Relaxed crystal structures

Al2Hf3N5 (I4/mmm), relaxed in r2SCAN:
{"group": "I4/mmm", "cell": {"a": 3.106, "c": 22.005}, "sites": [["Al", "4e", 0, 0, 0.3994], ["Hf", "2a", 0, 0, 0], ["Hf", "4e", 0, 0, 0.2025], ["N", "2b", 0, 0, 0.5], ["N", "4e", 0, 0, 0.0976], ["N", "4e", 0, 0, 0.3128]]}

Al2Hf3N5 (P3m1), relaxed in r2SCAN:
{"group": "P3m1", "cell": {"a": 3.152, "c": 13.163}, "sites": [["N", "1a", 0, 0, 0], ["Hf", "1c", "2/3", "1/3", 0.1234], ["N", "1b", "1/3", "2/3", 0.2201], ["Hf", "1a", 0, 0, 0.3257], ["N", "1b", "1/3", "2/3", 0.4315], ["Hf", "1c", "2/3", "1/3", 0.5312], ["N", "1a", 0, 0, 0.6167], ["Al", "1a", 0, 0, 0.7553], ["N", "1b", "1/3", "2/3", 0.8059], ["Al", "1b", "1/3", "2/3", 0.9451]]}

Al2Hf3N5 (R3m), relaxed in r2SCAN:
{"group": "R3m", "cell": {"a": 3.156, "c": 39.404}, "sites": [["N", "3a", 0, 0, 0], ["Hf", "3a", 0, 0, 0.3754], ["N", "3a", 0, 0, 0.0767], ["Hf", "3a", 0, 0, 0.7767], ["N", "3a", 0, 0, 0.4765], ["Hf", "3a", 0, 0, 0.1781], ["N", "3a", 0, 0, 0.8728], ["Al", "3a", 0, 0, 0.9195], ["N", "3a", 0, 0, 0.6024], ["Al", "3a", 0, 0, 0.6493]]}

Al2Hf3N5 (P63/mmc), relaxed in r2SCAN:
{"group": "P6_3/mmc", "cell": {"a": 3.206, "c": 26.29}, "sites": [["N", "2a", 0, 0, 0], ["Al", "4f", "1/3", "2/3", 0.0379], ["N", "4f", "1/3", "2/3", 0.1057], ["Hf", "4e", 0, 0, 0.1495], ["N", "4f", "2/3", "1/3", 0.1965], ["Hf", "2c", "1/3", "2/3", 0.25]]}

Al2Hf3N5 (P3m1), relaxed in r2SCAN:
{"group": "P3m1", "cell": {"a": 3.273, "c": 14.114}, "sites": [["N", "1a", 0, 0, 0], ["Hf", "1b", "1/3", "2/3", 0.0516], ["N", "1c", "2/3", "1/3", 0.1692], ["Hf", "1a", 0, 0, 0.2459], ["Hf", "1b", "1/3", "2/3", 0.4464], ["N", "1c", "2/3", "1/3", 0.5008], ["Al", "1c", "2/3", "1/3", 0.662], ["N", "1a", 0, 0, 0.6686], ["N", "1c", "2/3", "1/3", 0.818], ["Al", "1a", 0, 0, 0.8114]]}

Al2Hf3N5 (R3m), relaxed in r2SCAN:
{"group": "R3m", "cell": {"a": 3.192, "c": 40.037}, "sites": [["N", "3a", 0, 0, 0.6667], ["Hf", "3a", 0, 0, 0.7192], ["N", "3a", 0, 0, 0.0877], ["Hf", "3a", 0, 0, 0.4516], ["N", "3a", 0, 0, 0.8187], ["Hf", "3a", 0, 0, 0.1867], ["N", "3a", 0, 0, 0.5456], ["Al", "3a", 0, 0, 0.5928], ["N", "3a", 0, 0, 0.2732], ["Al", "3a", 0, 0, 0.3207]]}

Al2Hf3N5 (P3m1), relaxed in r2SCAN:
{"group": "P3m1", "cell": {"a": 3.15, "c": 104.123}, "sites": [["N", "1a", 0, 0, 0], ["Hf", "1c", "2/3", "1/3", 0.0164], ["N", "1a", 0, 0, 0.0296], ["Hf", "1b", "1/3", "2/3", 0.0423], ["N", "1c", "2/3", "1/3", 0.0542], ["Hf", "1a", 0, 0, 0.0677], ["N", "1c", "2/3", "1/3", 0.0813], ["Hf", "1b", "1/3", "2/3", 0.0937], ["N", "1a", 0, 0, 0.1057], ["Hf", "1c", "2/3", "1/3", 0.1193], ["N", "1a", 0, 0, 0.1329], ["Hf", "1b", "1/3", "2/3", 0.1451], ["N", "1c", "2/3", "1/3", 0.1573], ["Hf", "1a", 0, 0, 0.1708], ["N", "1c", "2/3", "1/3", 0.1844], ["Hf", "1b", "1/3", "2/3", 0.1966], ["N", "1a", 0, 0, 0.2088], ["Hf", "1c", "2/3", "1/3", 0.2224], ["N", "1a", 0, 0, 0.236], ["Hf", "1b", "1/3", "2/3", 0.2481], ["N", "1c", "2/3", "1/3", 0.2603], ["Hf", "1a", 0, 0, 0.2739], ["N", "1c", "2/3", "1/3", 0.2875], ["Hf", "1b", "1/3", "2/3", 0.2996], ["N", "1a", 0, 0, 0.3118], ["Hf", "1c", "2/3", "1/3", 0.3254], ["N", "1a", 0, 0, 0.339], ["Hf", "1b", "1/3", "2/3", 0.3511], ["N", "1c", "2/3", "1/3", 0.3633], ["Hf", "1a", 0, 0, 0.3769], ["N", "1c", "2/3", "1/3", 0.3905], ["Hf", "1b", "1/3", "2/3", 0.4026], ["N", "1a", 0, 0, 0.4148], ["Hf", "1c", "2/3", "1/3", 0.4284], ["N", "1a", 0, 0, 0.442], ["Hf", "1b", "1/3", "2/3", 0.4542], ["N", "1c", "2/3", "1/3", 0.4663], ["Hf", "1a", 0, 0, 0.4799], ["N", "1c", "2/3", "1/3", 0.4935], ["Hf", "1b", "1/3", "2/3", 0.5057], ["N", "1a", 0, 0, 0.5178], ["Hf", "1c", "2/3", "1/3", 0.5314], ["N", "1a", 0, 0, 0.545], ["Hf", "1b", "1/3", "2/3", 0.5573], ["N", "1c", "2/3", "1/3", 0.5692], ["Hf", "1a", 0, 0, 0.5828], ["N", "1c", "2/3", "1/3", 0.5962], ["Hf", "1b", "1/3", "2/3", 0.6092], ["N", "1a", 0, 0, 0.6193], ["Al", "1a", 0, 0, 0.6374], ["N", "1b", "1/3", "2/3", 0.643], ["Al", "1b", "1/3", "2/3", 0.6612], ["N", "1a", 0, 0, 0.6668], ["Al", "1a", 0, 0, 0.685], ["N", "1b", "1/3", "2/3", 0.6906], ["Al", "1b", "1/3", "2/3", 0.7087], ["N", "1a", 0, 0, 0.7144], ["Al", "1a", 0, 0, 0.7325], ["N", "1b", "1/3", "2/3", 0.7382], ["Al", "1b", "1/3", "2/3", 0.7563], ["N", "1a", 0, 0, 0.7619], ["Al", "1a", 0, 0, 0.7801], ["N", "1b", "1/3", "2/3", 0.7857], ["Al", "1b", "1/3", "2/3", 0.8039], ["N", "1a", 0, 0, 0.8095], ["Al", "1a", 0, 0, 0.8277], ["N", "1b", "1/3", "2/3", 0.8333], ["Al", "1b", "1/3", "2/3", 0.8515], ["N", "1a", 0, 0, 0.8571], ["Al", "1a", 0, 0, 0.8753], ["N", "1b", "1/3", "2/3", 0.8809], ["Al", "1b", "1/3", "2/3", 0.8991], ["N", "1a", 0, 0, 0.9047], ["Al", "1a", 0, 0, 0.9229], ["N", "1b", "1/3", "2/3", 0.9285], ["Al", "1b", "1/3", "2/3", 0.9467], ["N", "1a", 0, 0, 0.9523], ["Al", "1a", 0, 0, 0.9705], ["N", "1b", "1/3", "2/3", 0.976], ["Al", "1b", "1/3", "2/3", 0.9942]]}

Al2Hf3N5 (C2/m), relaxed in r2SCAN:
{"group": "C2/m", "cell": {"a": 10.447, "b": 3.025, "c": 7.574, "beta": 119.42}, "sites": [["Hf", "2a", 0, 0, 0], ["Al", "4i", 0.7947, 0, 0.1865], ["Hf", "4i", 0.6004, 0, 0.401], ["N", "2c", 0, 0, 0.5], ["N", "4i", 0.7881, 0, 0.7123], ["N", "4i", 0.6172, 0, 0.9009]]}

Al2Hf3N5 (P3m1), relaxed in r2SCAN:
{"group": "P3m1", "cell": {"a": 3.149, "c": 13.369}, "sites": [["N", "1a", 0, 0, 0], ["Hf", "1c", "2/3", "1/3", 0.1237], ["N", "1a", 0, 0, 0.226], ["Hf", "1b", "1/3", "2/3", 0.3224], ["N", "1c", "2/3", "1/3", 0.4071], ["Al", "1c", "2/3", "1/3", 0.5424], ["N", "1b", "1/3", "2/3", 0.5975], ["Hf", "1a", 0, 0, 0.725], ["N", "1b", "1/3", "2/3", 0.8096], ["Al", "1b", "1/3", "2/3", 0.945]]}

Al2Hf3N5 (R3m), relaxed in r2SCAN:
{"group": "R3m", "cell": {"a": 3.151, "c": 78.541}, "sites": [["Al", "3a", 0, 0, 0], ["Al", "3a", 0, 0, 0.0635], ["Al", "3a", 0, 0, 0.365], ["Al", "3a", 0, 0, 0.4284], ["Hf", "3a", 0, 0, 0.1927], ["Hf", "3a", 0, 0, 0.4925], ["Hf", "3a", 0, 0, 0.5607], ["Hf", "3a", 0, 0, 0.6291], ["Hf", "3a", 0, 0, 0.7915], ["Hf", "3a", 0, 0, 0.9277], ["N", "3a", 0, 0, 0.0397], ["N", "3a", 0, 0, 0.1034], ["N", "3a", 0, 0, 0.1424], ["N", "3a", 0, 0, 0.243], ["N", "3a", 0, 0, 0.2789], ["N", "3a", 0, 0, 0.3412], ["N", "3a", 0, 0, 0.4047], ["N", "3a", 0, 0, 0.8414], ["N", "3a", 0, 0, 0.8775], ["N", "3a", 0, 0, 0.9763]]}
